Relaxed point defects in Mg2BN2Cl (C2/c)

Each is one defect in a periodic cell, named by the atoms that it adds and removes. Nearby atoms may have rearranged, and its site needn't be the most stable one. Unless it was free, the lattice is the bulk crystal's, which may come from another functional.

Cl in place of one B atom (B11Cl13Mg24N24, charge +2), loosely relaxed in r2SCAN:
72
Lattice="-6.7283 3.244 6.1534 9.0378 6.488 -0.0697 -6.8283 6.488 -6.0489" pbc="T T T"
Mg -4.833 7.011 -5.073
Mg -0.533 10.506 -5.029
N 0.411 12.336 -5.041
N -4.149 8.968 -4.938
B 1.673 12.307 -4.607
B -2.882 9.029 -4.52
N -6.103 5.751 -4.099
Mg -0.708 7.22 -4.127
N -1.616 9.065 -4.109
Mg 3.617 10.289 -4.061
Mg -5.394 10.187 -3.95
Mg -6.008 5.847 -2.007
N -0.666 7.176 -2.015
Mg -1.41 9.137 -2.034
Mg -10.431 9.176 -1.993
N 3.801 10.386 -1.991
N -5.243 10.423 -1.921
Cl 0.619 10.501 -1.857
N -0.728 13.693 -1.944
Mg -2.114 5.804 -1.779
Cl 5.133 7.254 -1.674
Cl -3.995 13.741 -1.722
B -3.982 3.878 -1.486
Cl 0.501 3.991 -1.499
B 0.571 7.131 -1.517
B -3.952 10.384 -1.538
B -8.502 7.144 -1.449
Cl -3.996 7.252 -1.325
Cl -8.446 10.504 -1.278
Mg -5.84 12.275 -1.248
N -2.696 3.954 -1.093
N 1.827 7.178 -1.055
N -2.698 10.433 -1.107
N -7.235 7.144 -1.028
Mg -6.465 9.058 -0.963
Mg 2.498 9.169 -1.002
Mg -1.996 12.407 -0.999
Mg -2.493 3.719 0.924
Mg -7.123 7.101 1.049
Mg 2.2 7.122 0.964
Mg -2.549 10.322 0.975
N -6.316 9.032 1.107
N 2.753 9.08 1.053
N -1.865 12.297 1.08
Cl -0.449 9.109 1.158
Cl -5.193 12.2 1.216
Cl 4.043 5.661 1.443
B 4.018 9.107 1.479
B -0.599 12.315 1.518
Cl -0.554 2.459 1.625
Cl -5.159 5.657 1.572
N -1.901 5.659 1.554
B -5.063 9.081 1.556
N 0.762 5.7 1.748
Cl -0.597 6.302 1.895
Cl -9.495 8.975 1.908
N -3.759 2.569 1.98
N -8.373 5.808 2.022
Mg 6.023 7.123 2.032
N -3.807 9.072 2.018
Mg 1.512 10.386 2.026
Mg -3.403 7.071 2.227
Mg -8.199 5.83 4.089
Mg -3.617 9.193 4.097
N 1.629 10.406 4.101
N -2.985 7.191 4.229
B -6.149 3.884 4.616
B -1.714 7.162 4.635
N -0.439 7.198 5.037
N -4.889 3.905 5.063
Mg 0.371 9.14 5.085
Mg -4.226 5.882 5.207

Cl in place of one B atom (B11Cl13Mg24N24, charge -2), relaxed in r2SCAN:
72
Lattice="-6.7283 3.244 6.1534 9.0378 6.488 -0.0697 -6.8283 6.488 -6.0489" pbc="T T T"
Mg -0.471 10.458 -5.106
N 0.483 12.33 -5.106
Mg -4.831 7.09 -5.041
N -4.142 9.039 -4.945
B 1.728 12.322 -4.651
B -2.878 9.066 -4.528
N -6.071 5.785 -4.099
N -1.609 9.038 -4.115
Mg 3.593 10.299 -4.122
Mg -0.873 7.101 -4.027
Mg -5.342 10.384 -3.902
Mg -5.961 5.878 -2.033
N -0.737 7.154 -1.957
Mg -10.503 9.121 -1.981
Mg -1.472 9.097 -2.039
N 3.789 10.41 -2.041
Mg -5.823 12.42 -1.963
N -0.709 13.643 -1.974
Cl -4.015 7.282 -1.846
Cl 5.091 7.236 -1.675
N -5.272 10.355 -1.746
B -3.966 3.848 -1.58
B -8.489 7.127 -1.463
B 0.527 7.14 -1.526
Cl 0.517 10.515 -1.545
Cl 0.546 4.003 -1.449
B -3.995 10.332 -1.396
Cl -8.528 10.471 -1.412
N -2.699 3.843 -1.187
N 1.805 7.209 -1.142
Mg 2.532 9.151 -1.071
Cl -3.861 13.814 -1.142
Mg -2.097 5.909 -0.988
N -7.229 7.146 -1.02
N -2.699 10.38 -1.049
Mg -1.958 12.333 -0.977
Mg -6.561 9.116 -0.888
N -2.491 5.846 0.91
Mg 2.058 7.13 0.929
Mg -2.573 3.895 0.959
N 2.765 9.09 0.974
Mg -2.534 10.256 1.027
Mg -7.185 7.106 1.066
N -1.885 12.234 1.109
N -6.384 9.021 1.178
Cl 4.335 5.685 1.317
B 4.013 9.086 1.442
Cl -9.556 8.917 1.496
Cl -0.482 9.045 1.49
B -0.629 12.271 1.548
Cl -0.559 2.434 1.606
Cl -0.506 5.846 1.577
B -5.12 9.074 1.605
Cl -5.186 12.238 1.646
Cl -5.385 5.699 1.735
N -3.781 2.557 1.99
N -8.401 5.79 2.018
Mg 6.11 7.154 1.97
N -3.861 9.071 2.042
Mg 1.544 10.396 1.985
N 1.495 5.85 2.207
Mg -3.234 7.065 2.155
Mg -8.134 5.87 4.059
Mg -3.655 9.143 4.109
N 1.638 10.409 4.078
N -2.933 7.195 4.216
B -6.149 3.917 4.616
B -1.644 7.145 4.577
N -0.379 7.173 5.004
Mg 0.374 9.114 5.035
N -4.896 3.954 5.072
Mg -4.186 5.917 5.195

Cl in place of one B atom (B11Cl13Mg24N24, charge -4), loosely relaxed in r2SCAN:
72
Lattice="-6.7283 3.244 6.1534 9.0378 6.488 -0.0697 -6.8283 6.488 -6.0489" pbc="T T T"
N -4.073 9.191 -5.115
Mg -0.398 10.383 -5.056
N 0.491 12.263 -5.021
Mg -4.947 7.287 -4.937
B -2.837 9.139 -4.629
B 1.752 12.244 -4.599
N -6.029 5.712 -4.108
N -1.602 9.032 -4.133
Cl -4.274 7.685 -2.254
N -0.704 7.158 -2.099
Mg -1.587 9.033 -2.086
Mg -5.806 5.865 -2.023
N 3.814 10.344 -2.025
N -0.567 13.789 -1.98
N -5.282 10.511 -1.819
B 0.547 7.146 -1.653
B -3.938 3.775 -1.559
Cl 5.17 7.198 -1.46
B -4.002 10.498 -1.481
Cl 0.466 10.472 -1.543
Cl 0.535 3.997 -1.446
B -8.365 7.157 -1.429
Cl -3.927 13.766 -1.308
Mg -2.082 5.874 -1.246
N 1.811 7.213 -1.225
N -2.683 3.764 -1.147
Mg 2.488 9.141 -1.067
N -2.698 10.48 -1.142
Mg -1.909 12.437 -1.114
N -7.12 7.041 -0.955
Mg -6.243 8.988 -0.857
Cl -8.322 10.175 -0.365
N -3.042 6.29 0.349
Mg -3.091 4.377 0.891
Mg 1.771 7.069 0.89
Mg -2.477 10.352 0.897
N 2.663 8.967 0.975
N -1.767 12.293 1.001
Mg -6.952 6.953 1.132
N -6.163 8.847 1.256
B 3.936 8.945 1.387
B -0.528 12.271 1.496
Cl -0.31 2.194 1.587
B -4.899 9.008 1.64
Cl -0.522 9.015 1.558
Cl -5.09 12.224 1.645
Cl 4.28 5.698 1.711
N -3.838 2.507 1.851
N 0.794 5.838 1.924
Mg 1.399 3.994 1.963
N -8.329 5.71 2.043
Mg -2.685 7.247 1.961
Mg 6.16 7.195 1.956
N -3.645 9.196 2.037
Mg -7.552 10.273 1.967
Mg -3.007 13.54 2.031
Cl -5.382 5.382 2.057
Cl -9.531 8.724 2.135
Mg 1.613 10.323 2.082
Cl -2.083 4.642 3.013
Mg -3.456 2.839 3.927
Mg 0.764 5.929 3.853
Mg -8.094 5.809 4.126
Mg -3.582 9.223 4.063
N -2.882 7.328 4.163
N 1.695 10.352 4.173
B -1.639 7.236 4.625
B -6.072 3.858 4.67
Mg -4.114 5.911 5.009
N -4.814 3.911 5.107
N -0.382 7.179 5.068
Mg 0.468 9.052 5.125

Cl in place of one B atom (B11Cl13Mg24N24, charge +1, atomic moments summing to 0.7 μB), loosely relaxed in r2SCAN:
72
Lattice="-6.7283 3.244 6.1534 9.0378 6.488 -0.0697 -6.8283 6.488 -6.0489" pbc="T T T"
Mg -4.845 7.054 -5.107
Mg -0.39 10.374 -5.086
N -4.129 9.011 -4.983
N 0.359 12.318 -5.008
B -2.863 9.046 -4.558
B 1.63 12.339 -4.593
N -6.136 5.815 -4.118
Mg -0.889 7.084 -4.081
N -1.6 9.042 -4.132
Mg 3.649 10.348 -4.117
Mg -5.307 10.287 -3.952
Mg -1.421 9.124 -2.062
Mg -5.938 5.897 -2.044
N -0.689 7.177 -2.006
Mg -10.481 9.12 -1.971
N 3.818 10.423 -2.038
N -0.695 13.658 -1.955
N -5.202 10.408 -1.892
Cl 0.586 10.488 -1.668
Mg -5.792 12.378 -1.674
B 0.572 7.164 -1.575
Cl 5.081 7.268 -1.595
Cl -3.877 13.79 -1.559
B -3.959 3.909 -1.54
Cl 0.547 4.025 -1.532
B -8.461 7.142 -1.478
B -3.926 10.367 -1.483
Cl -3.925 7.237 -1.392
Cl -8.509 10.465 -1.283
N -2.693 3.927 -1.098
Mg -1.9 5.842 -1.095
N -7.194 7.165 -1.058
N 1.832 7.202 -1.135
N -2.661 10.41 -1.073
Mg 2.561 9.163 -1.038
Mg -1.92 12.362 -0.971
Mg -6.482 9.114 -0.94
Mg -2.601 3.728 0.935
Mg 1.976 7.143 0.912
Mg -7.09 7.076 1.02
N 2.695 9.068 1.041
Mg -2.534 10.316 1.006
N -1.873 5.802 1.052
N -6.359 9.028 1.132
N -1.829 12.272 1.101
Cl -5.087 12.234 1.309
Cl -0.525 8.924 1.439
Cl 3.893 5.692 1.475
B 3.951 9.066 1.489
B -0.563 12.301 1.522
Cl -0.548 2.592 1.594
Cl -5.097 5.681 1.554
B -5.101 9.098 1.565
Cl -9.613 8.94 1.702
N -3.825 2.527 1.996
N -8.33 5.786 2.004
N 0.769 5.826 2.008
Mg 5.917 7.061 2.039
N -3.835 9.09 1.996
Mg 1.44 10.329 2.042
Mg -3.269 7.124 2.071
Cl -0.783 5.873 2.191
Mg -8.162 5.881 4.071
N -2.921 7.178 4.132
Mg -3.631 9.16 4.07
N 1.595 10.418 4.119
B -6.174 3.911 4.608
B -1.66 7.169 4.586
N -4.906 3.941 5.026
N -0.397 7.198 5.023
Mg -4.174 5.89 5.144
Mg 0.326 9.167 5.119

Cl in place of one B atom (B11Cl13Mg24N24, charge -1, atomic moments summing to 0.7 μB), loosely relaxed in r2SCAN:
72
Lattice="-6.7283 3.244 6.1534 9.0378 6.488 -0.0697 -6.8283 6.488 -6.0489" pbc="T T T"
Mg -4.833 7.074 -5.07
Mg -0.417 10.402 -5.104
N 0.431 12.313 -5.067
N -4.133 9.028 -4.954
B 1.691 12.316 -4.638
B -2.87 9.061 -4.534
N -6.094 5.787 -4.12
N -1.603 9.045 -4.115
Mg 3.612 10.308 -4.12
Mg -0.867 7.101 -4.044
Mg -5.36 10.323 -3.928
Mg -5.977 5.88 -2.048
N -0.723 7.162 -1.966
Mg -10.48 9.143 -1.987
Mg -1.451 9.111 -2.042
N 3.782 10.413 -2.043
N -0.707 13.667 -1.964
Mg -5.856 12.411 -1.947
N -5.245 10.387 -1.813
Cl -4.024 7.277 -1.693
B -3.977 3.86 -1.581
Cl 5.086 7.241 -1.615
Cl 0.529 10.521 -1.555
Cl 0.537 4.01 -1.457
B 0.541 7.148 -1.536
B -8.483 7.15 -1.464
B -3.971 10.355 -1.432
Cl -8.521 10.46 -1.316
Cl -3.888 13.779 -1.292
N -2.708 3.866 -1.182
N 1.815 7.207 -1.136
Mg 2.527 9.16 -1.06
N -2.688 10.393 -1.056
Mg -2.069 5.896 -1.05
N -7.22 7.162 -1.034
Mg -1.939 12.345 -0.981
Mg -6.515 9.121 -0.906
Mg -2.551 3.838 0.925
N -2.367 5.834 0.921
Mg 2.108 7.118 0.918
Mg -7.143 7.101 1.048
N 2.759 9.086 0.996
Mg -2.526 10.283 1.017
N -1.854 12.253 1.101
N -6.364 9.028 1.161
Cl 4.176 5.727 1.454
Cl -0.505 8.994 1.485
B 4.012 9.099 1.452
B -0.593 12.281 1.531
Cl -0.555 2.438 1.562
Cl -9.575 8.923 1.603
B -5.102 9.084 1.59
Cl -5.147 12.225 1.594
Cl -5.269 5.733 1.657
Cl -0.631 5.794 1.863
N -3.775 2.57 1.983
N -8.362 5.779 2.004
Mg 6.062 7.138 1.997
N -3.841 9.08 2.023
Mg 1.497 10.351 2
N 1.266 5.836 2.11
Mg -3.214 7.097 2.137
Mg -8.142 5.872 4.054
Mg -3.648 9.152 4.089
N 1.623 10.407 4.087
N -2.933 7.197 4.2
B -6.158 3.912 4.608
B -1.648 7.148 4.576
N -0.386 7.181 5.015
N -4.9 3.95 5.052
Mg 0.36 9.125 5.065
Mg -4.183 5.91 5.179

Cl in place of one B atom (B11Cl13Mg24N24, charge -3, atomic moments summing to 0.7 μB), loosely relaxed in r2SCAN:
72
Lattice="-6.7283 3.244 6.1534 9.0378 6.488 -0.0697 -6.8283 6.488 -6.0489" pbc="T T T"
Mg -0.377 10.377 -5.109
Mg -4.842 7.113 -4.976
N -4.118 9.057 -5.026
N 0.457 12.288 -5.022
B 1.702 12.316 -4.554
B -2.879 9.14 -4.53
N -1.629 9.147 -4.065
Mg 3.649 10.341 -4.069
N -6.092 5.795 -4.009
N -0.693 7.179 -2.123
Mg -1.431 9.115 -2.055
N -5.116 10.339 -2.009
N 3.796 10.355 -2.011
N -0.71 13.739 -2.013
Mg -5.994 5.827 -1.902
Cl 0.674 3.864 -1.773
B 0.551 7.14 -1.653
Cl -4.043 7.29 -1.696
B -3.956 3.865 -1.558
Cl 5.137 7.29 -1.553
B -3.875 10.391 -1.564
B -8.488 7.267 -1.498
Cl 0.585 10.541 -1.505
Cl -3.915 13.746 -1.424
N -2.689 3.923 -1.178
N 1.794 7.182 -1.182
Mg -1.935 5.903 -1.098
N -2.623 10.445 -1.075
N -7.235 7.25 -1.046
Mg 2.546 9.09 -1.023
Mg -1.946 12.416 -1.023
Mg -6.151 9.02 -0.848
Cl -7.64 10.821 -0.387
N -2.075 5.982 0.818
Mg 1.644 7.043 0.945
Mg -2.601 4.043 1.017
Mg -7.112 7.074 1.048
N 2.575 8.917 1.02
Mg -2.514 10.36 0.98
Cl -5.373 5.444 1.123
N -1.839 12.327 1.068
N -6.159 8.851 1.271
B 3.869 8.901 1.348
Cl -0.601 2.418 1.386
Cl 4.076 5.715 1.482
Cl -0.517 9.064 1.532
B -0.584 12.334 1.524
Cl -9.551 8.941 1.617
Cl -5.09 12.21 1.634
B -4.899 8.936 1.673
N -3.893 2.429 1.768
Mg 1.358 3.917 1.93
Mg 6.011 7.102 1.928
N -8.368 5.81 2.025
N 0.666 5.758 1.981
Mg -7.473 10.389 1.952
Mg 1.586 10.42 1.974
N -3.628 9.063 2.057
Mg -2.477 7.265 2.183
Cl -2.645 4.492 3.414
Mg -3.922 2.584 3.895
Mg 0.687 5.77 3.942
Mg -8.16 5.883 4.09
Mg -3.608 9.182 4.12
N 1.621 10.438 4.067
N -2.849 7.333 4.306
B -6.198 3.896 4.684
B -1.583 7.3 4.694
N -0.296 7.276 5.029
Mg -4.027 5.781 5.062
Mg 0.435 9.157 5.1
N -4.974 3.837 5.182

N in place of one Cl atom (B12Cl11Mg24N25, charge -2), relaxed in r2SCAN:
72
Lattice="-6.7283 3.244 6.1534 9.0378 6.488 -0.0697 -6.8283 6.488 -6.0489" pbc="T T T"
Mg -0.559 10.433 -5.065
Mg -5.803 7.63 -5.017
N 0.413 12.265 -5.01
N -4.281 9.089 -4.927
B 1.665 12.191 -4.561
B -3.02 9.057 -4.508
N -1.727 9.013 -4.122
Mg 3.758 10.375 -4.076
N -6.117 5.769 -4.046
Mg -0.917 7.093 -4.04
Mg -9.008 7.634 -3.955
Mg -1.505 9.109 -2.061
Mg -5.917 5.892 -1.98
N 3.857 10.415 -1.966
Mg -5.947 12.406 -2.02
N -0.698 7.192 -1.95
Mg -10.562 9.147 -1.946
N -5.3 10.436 -1.901
N -0.64 13.742 -1.935
Cl 5.05 7.242 -1.724
Cl 0.549 4.007 -1.631
Cl -3.919 13.729 -1.582
B -3.914 3.881 -1.456
B 0.568 7.16 -1.53
B -4.019 10.417 -1.534
Cl 0.552 10.467 -1.544
B -8.439 7.18 -1.387
Cl -3.922 7.26 -1.432
Cl -8.57 10.505 -1.249
N -2.643 3.88 -1.058
N 1.839 7.161 -1.117
N -2.741 10.444 -1.128
Mg -1.915 12.38 -1.072
Mg -1.942 5.842 -1
N -7.174 7.16 -0.96
Mg 2.615 9.103 -0.994
Mg -6.525 9.143 -0.929
Mg -2.098 3.661 1.019
Mg 2.111 6.982 0.969
Mg -2.58 10.338 0.955
N -1.808 12.271 1.04
N -1.788 5.802 1.072
Mg -7.16 7.163 1.127
N 2.82 8.98 1.076
N -6.332 9.095 1.146
Cl 4.072 5.664 1.298
Cl -0.557 8.969 1.414
Cl -5.148 5.761 1.543
B -0.531 5.874 1.517
B -5.064 9.085 1.549
B 4.103 9.067 1.495
B -0.546 12.249 1.484
N -0.564 2.384 1.577
Cl -5.096 12.28 1.556
Cl -9.447 8.768 1.829
N -3.684 2.655 2.009
N -8.327 5.703 1.992
N 0.724 5.832 1.968
Mg -3.116 7.015 2.041
N -3.792 9.019 1.958
Mg 1.484 10.255 1.994
Mg 0.99 3.673 2.069
Mg -3.673 9.09 4.04
Mg -8.186 5.828 4.073
N -2.939 7.132 4.128
N 1.532 10.347 4.069
B -6.245 3.893 4.582
B -1.675 7.133 4.56
N -0.419 7.185 5.012
N -5.014 3.978 5.071
Mg 0.284 9.146 5.146
Mg -4.16 5.858 5.203

N in place of one Cl atom (B12Cl11Mg24N25, charge -1, atomic moments summing to 0.6 μB), relaxed in r2SCAN:
72
Lattice="-6.7283 3.244 6.1534 9.0378 6.488 -0.0697 -6.8283 6.488 -6.0489" pbc="T T T"
Mg -0.486 10.388 -5.083
N 0.428 12.264 -5.057
Mg -5.59 7.519 -4.993
N -4.243 9.092 -4.94
B 1.666 12.214 -4.568
B -2.98 9.061 -4.517
N -1.694 9.012 -4.127
Mg 3.75 10.381 -4.074
N -6.129 5.785 -4.018
Mg -0.93 7.073 -4.013
Mg -1.477 9.111 -2.054
Mg -5.926 5.873 -1.954
N 3.857 10.407 -1.963
Mg -5.94 12.392 -2.029
N -0.643 13.713 -1.98
N -0.701 7.174 -1.936
Mg -10.574 9.123 -1.933
N -5.285 10.412 -1.939
Cl 5.09 7.251 -1.696
B -4.006 10.397 -1.554
Cl -3.921 13.749 -1.591
B 0.569 7.145 -1.522
Cl -8.52 10.472 -1.468
Cl 0.558 10.488 -1.55
B -3.922 3.875 -1.435
Cl 0.5 3.955 -1.402
B -8.439 7.184 -1.429
Cl -3.936 7.244 -1.405
N 1.841 7.157 -1.111
N -2.736 10.432 -1.131
Mg -1.928 12.371 -1.084
N -2.654 3.875 -1.018
Mg -1.947 5.845 -0.968
N -7.177 7.189 -0.991
Mg 2.59 9.109 -1.008
Mg -6.495 9.158 -0.896
Mg 2.11 7.005 0.973
Mg -2.578 10.341 0.954
N -1.825 12.284 1.024
Mg -2.208 3.711 1.072
N -1.797 5.801 1.107
Mg -7.162 7.157 1.102
N 2.784 9.009 1.065
N -6.343 9.089 1.167
Cl 4.114 5.724 1.37
Cl -0.555 8.975 1.426
N -0.548 2.384 1.532
B -0.531 5.877 1.525
B 4.059 9.087 1.488
Cl -5.078 12.273 1.538
B -0.566 12.273 1.472
Cl -5.152 5.781 1.63
B -5.072 9.092 1.571
Cl -9.503 8.828 1.728
N -3.727 2.652 2.012
Mg 1.108 3.734 2.025
N -8.348 5.738 1.989
N 0.734 5.828 1.95
Mg 6.564 7.475 1.959
N -3.798 9.038 1.97
Mg 1.473 10.289 1.996
Mg -3.113 7.044 2.058
Mg -3.636 9.125 4.047
Mg -8.22 5.837 4.059
N -2.944 7.152 4.146
N 1.546 10.375 4.081
B -6.235 3.903 4.602
B -1.676 7.127 4.565
N -0.414 7.156 5.002
N -5.004 3.962 5.106
Mg 0.311 9.104 5.091
Mg -4.156 5.859 5.179

N in place of one Mg atom (B12Cl12Mg23N25, charge +1), loosely relaxed in r2SCAN:
72
Lattice="-6.7283 3.244 6.1534 9.0378 6.488 -0.0697 -6.8283 6.488 -6.0489" pbc="T T T"
N -3.869 8.463 -5.644
Mg -0.377 10.308 -5.063
N 0.285 12.262 -4.975
B -2.781 8.592 -4.757
B 1.568 12.269 -4.535
N -1.702 8.931 -4.132
Mg 3.669 10.397 -4.061
N -6.228 5.724 -4.048
Mg -0.736 7.005 -3.944
Mg -5.944 5.948 -2.069
Mg -10.435 9.034 -1.968
Mg -1.519 9.082 -1.989
N -5.237 10.432 -1.985
N 3.789 10.457 -1.952
Mg -5.913 12.444 -1.979
N -0.692 13.62 -1.955
N -0.689 7.201 -1.899
Cl 0.462 10.472 -1.566
B 0.583 7.196 -1.495
Cl 5.122 7.316 -1.501
Cl -8.529 10.448 -1.524
B -3.975 10.42 -1.537
Cl -3.883 13.809 -1.534
B -3.995 3.919 -1.435
B -8.465 7.111 -1.449
Cl 0.459 4.069 -1.334
Cl -3.962 7.29 -1.296
N 1.857 7.229 -1.103
N -2.724 10.454 -1.084
N -2.732 3.914 -0.995
Mg -1.963 5.853 -1.011
N -7.218 7.159 -0.983
Mg -6.446 9.095 -0.961
Mg 2.505 9.216 -0.99
Mg -1.923 12.364 -0.951
N -11.21 10.585 0.315
Mg 1.98 7.113 0.961
Mg -2.574 10.405 0.99
Mg -2.539 3.848 1.066
N -1.82 5.814 1.08
Mg -7.243 7.192 1.118
N -6.283 9.039 1.102
N 2.689 9.07 1.1
N -1.809 12.313 1.123
Cl -0.475 2.494 1.522
Cl 3.828 5.52 1.451
B -0.574 5.902 1.534
Cl -0.601 8.98 1.541
B -5.026 9.1 1.532
B 3.952 9.081 1.53
Cl -5.131 12.184 1.523
B -0.554 12.282 1.577
Cl -9.325 8.789 1.937
N -3.824 2.538 2.041
Cl -5.003 5.778 2.034
N 0.682 5.922 1.993
Mg 5.882 7.023 2.035
Mg -2.934 7.253 1.98
N -3.773 9.13 1.977
Mg 1.266 3.99 2.062
N -8.329 5.722 2.091
Mg 1.408 10.288 2.092
Mg -3.581 9.264 4.031
N -2.852 7.321 4.066
Mg -8.263 5.87 4.159
N 1.571 10.366 4.222
Mg -4.29 6.035 4.494
B -1.628 7.188 4.57
B -6.28 3.85 4.816
N -4.954 4.108 5.119
N -0.39 7.139 5.063
Mg 0.264 9.102 5.201

N in place of one Mg atom (B12Cl12Mg23N25, charge +3), loosely relaxed in r2SCAN:
72
Lattice="-6.7283 3.244 6.1534 9.0378 6.488 -0.0697 -6.8283 6.488 -6.0489" pbc="T T T"
N -5.237 7.529 -5.18
N 0.595 12.327 -5.052
Mg -0.367 10.197 -5.045
B 1.791 12.779 -4.87
N -4.423 8.427 -4.612
B -3.04 8.517 -4.543
N -5.96 6.746 -4.408
N -1.795 8.792 -4.248
Mg -0.989 6.802 -3.998
Mg -5.661 6.149 -2.159
N 3.79 10.601 -2.174
Mg -1.615 8.942 -2.089
N -0.554 13.484 -2.104
N -0.708 7.085 -1.994
Mg -10.551 8.762 -1.996
Mg -5.836 12.482 -2.016
N -5.311 10.474 -1.884
Cl 0.37 10.396 -1.803
B -4.01 4.023 -1.563
B -8.339 7.045 -1.588
B 0.574 7.144 -1.616
Cl 5.139 7.341 -1.451
B -4.026 10.398 -1.507
Cl -9.103 10.519 -1.281
Cl -3.625 14.004 -1.318
Cl 0.509 3.951 -1.232
N 1.843 7.243 -1.214
Cl -3.824 7.318 -1.17
N -2.745 10.364 -1.154
N -7.088 7.153 -1.12
Mg 2.482 9.252 -1.149
Mg -1.691 12.128 -1.098
N -2.789 3.961 -1.031
Mg -1.859 5.819 -0.904
Mg -6.54 9.168 -0.921
Mg 2.008 7.074 0.835
Mg -2.564 10.28 0.912
Mg -6.948 6.988 0.979
N 2.674 9.069 0.951
N -1.628 12.106 0.982
Mg -2.713 3.937 1.097
N -1.749 5.797 1.148
N -6.353 8.97 1.126
B 3.912 9.033 1.446
B -0.386 12.183 1.45
Cl 4.049 5.556 1.474
B -5.082 9.062 1.548
Cl -4.918 12.355 1.462
B -0.481 5.852 1.554
Cl -0.58 8.923 1.638
Cl -9.766 8.729 1.762
Cl -0.775 2.657 1.868
Mg 5.966 7.047 1.9
N -3.891 2.477 2.02
N -8.179 5.73 2.011
N 0.799 5.857 1.962
Mg -2.848 7.251 2.045
N -3.813 9.08 1.957
Mg 1.458 10.255 2.045
Mg -2.761 13.404 1.979
Mg 1.306 3.859 2.125
Cl -4.885 5.662 2.101
Mg -3.586 9.245 4.009
Mg -8.258 5.958 4.08
N -2.83 7.311 4.151
N 1.588 10.405 4.163
Mg -4.169 5.891 4.543
B -1.595 7.182 4.625
B -6.435 3.999 5.021
N -0.334 7.137 5.085
Mg 0.253 9.092 5.073
N -5.276 4.362 5.713

N in place of one Mg atom (B12Cl12Mg23N25, charge -1), loosely relaxed in r2SCAN:
72
Lattice="-6.7283 3.244 6.1534 9.0378 6.488 -0.0697 -6.8283 6.488 -6.0489" pbc="T T T"
Mg -0.262 10.283 -5.096
N 0.35 12.275 -5.05
N -3.978 9.475 -4.963
B 1.633 12.277 -4.64
B -2.77 9.226 -4.526
N -6.162 5.716 -4.142
N -1.506 9.018 -4.098
Mg 3.781 10.4 -4.131
Mg -0.924 7.03 -4.015
Mg -5.867 5.974 -2.149
Mg -10.274 9.068 -2.01
Mg -1.437 9.092 -2.042
N 3.825 10.457 -2.012
Mg -5.918 12.429 -2.007
N -0.632 13.609 -1.972
N -0.701 7.141 -1.932
N -5.252 10.463 -1.872
Cl 4.989 7.291 -1.611
B -3.962 3.922 -1.49
Cl 0.539 3.877 -1.47
B -8.405 7.106 -1.473
B 0.563 7.134 -1.516
B -3.974 10.409 -1.487
Cl 0.543 10.464 -1.494
Cl -3.904 13.738 -1.474
Cl -3.923 7.28 -1.396
Cl -8.524 10.513 -1.236
N 1.833 7.171 -1.102
N -2.699 10.41 -1.089
N -2.702 3.913 -1.04
Mg -1.965 5.868 -0.983
N -7.149 7.166 -1.036
Mg 2.575 9.145 -1.028
Mg -1.907 12.337 -1.003
Mg -6.465 9.135 -0.904
Mg -2.552 3.857 1.026
Mg 1.992 7.083 0.962
Mg -2.569 10.339 0.999
N -1.806 5.796 1.105
Mg -7.125 7.108 1.069
N 2.723 9.041 1.066
N -1.775 12.253 1.065
N -6.329 9.04 1.155
B -0.543 5.839 1.54
Cl 4.014 5.868 1.536
Cl -0.575 8.955 1.532
B 3.978 9.071 1.519
B -0.516 12.256 1.503
Cl -5.074 5.724 1.626
B -5.065 9.063 1.568
Cl -4.976 12.193 1.555
Cl -0.645 2.541 1.773
Cl -9.476 8.77 1.783
N -3.795 2.571 2.022
N -8.297 5.72 2.018
N 0.719 5.825 1.976
Mg 6.025 7.107 2.002
N -3.796 9.032 1.983
Mg 1.401 3.833 2.097
Mg -3.078 7.077 2.064
Mg 1.445 10.27 2.088
Mg -8.242 5.84 4.091
N -2.921 7.17 4.14
Mg -3.672 9.123 4.05
N 1.451 10.369 4.149
B -1.659 7.132 4.577
N -4.961 3.692 4.88
B -6.398 3.846 4.867
N -0.4 7.156 5.016
Mg 0.186 9.151 5.13
Mg -4.105 5.997 5.32
N -5.512 4.095 6.03

N in place of one Mg atom (B12Cl12Mg23N25, charge -3), relaxed in r2SCAN:
72
Lattice="-6.7283 3.244 6.1534 9.0378 6.488 -0.0697 -6.8283 6.488 -6.0489" pbc="T T T"
Mg -0.456 10.335 -5.131
N 0.337 12.251 -5.042
N -4.217 8.659 -4.852
B -2.955 9.299 -4.636
B 1.591 12.205 -4.525
Mg -0.927 7.157 -4.071
N -1.649 9.08 -4.13
Mg -5.347 10.21 -4.048
Mg 3.62 10.314 -4.049
N -6.262 5.621 -3.918
Mg -1.474 9.138 -2.115
Mg -5.96 5.84 -1.968
N -0.689 7.205 -1.959
Mg -5.995 12.332 -2.027
N 3.793 10.308 -1.938
N -5.229 10.396 -1.93
N -0.691 13.733 -1.896
Cl 0.47 4.012 -1.713
B -3.972 3.795 -1.489
B 0.561 7.102 -1.518
Cl 4.959 7.079 -1.453
B -3.965 10.381 -1.508
B -8.467 7.184 -1.398
Cl -3.94 7.2 -1.404
Cl 0.557 10.427 -1.389
Cl -8.443 10.429 -1.319
Cl -4.092 13.736 -1.197
N -2.693 3.828 -1.111
Mg -1.926 5.792 -1.133
N 1.827 7.041 -1.087
N -2.706 10.417 -1.068
N -7.206 7.165 -0.974
Mg 2.554 9.004 -0.988
Mg -2.018 12.414 -1.022
Mg -6.43 9.085 -0.929
N 3.066 3.825 0.73
Mg -2.528 3.813 0.942
N -1.802 5.752 0.977
Mg 2.085 6.868 0.977
Mg -2.588 10.308 1.003
Mg -7.24 7.192 1.132
N 2.708 8.913 1.085
N -6.339 9.089 1.136
N -1.865 12.258 1.089
Cl -5.173 5.73 1.39
B -0.56 5.785 1.476
B 3.984 9.009 1.482
B -0.592 12.233 1.492
Cl -0.638 2.473 1.576
Cl -0.622 8.939 1.552
B -5.081 9.064 1.559
Cl -5.13 12.13 1.677
N -3.774 2.563 1.925
Mg -3.121 6.995 1.942
Cl -9.351 8.713 1.937
N -8.36 5.667 1.959
N 0.678 5.756 1.967
Mg 6.143 7.176 2.036
N -3.814 8.986 1.977
Mg 1.423 10.22 2.012
Cl 4.062 6 2.112
Mg -3.63 2.707 4.016
Mg -8.195 5.8 4.03
N -2.913 6.983 3.969
Mg -3.727 8.894 4.078
N 1.511 10.352 4.081
B -6.197 3.93 4.417
B -1.684 7.041 4.473
N -4.909 4.064 4.573
N -0.441 7.127 4.972
Mg 0.357 9.064 5.116
Mg -4.13 5.775 5.3
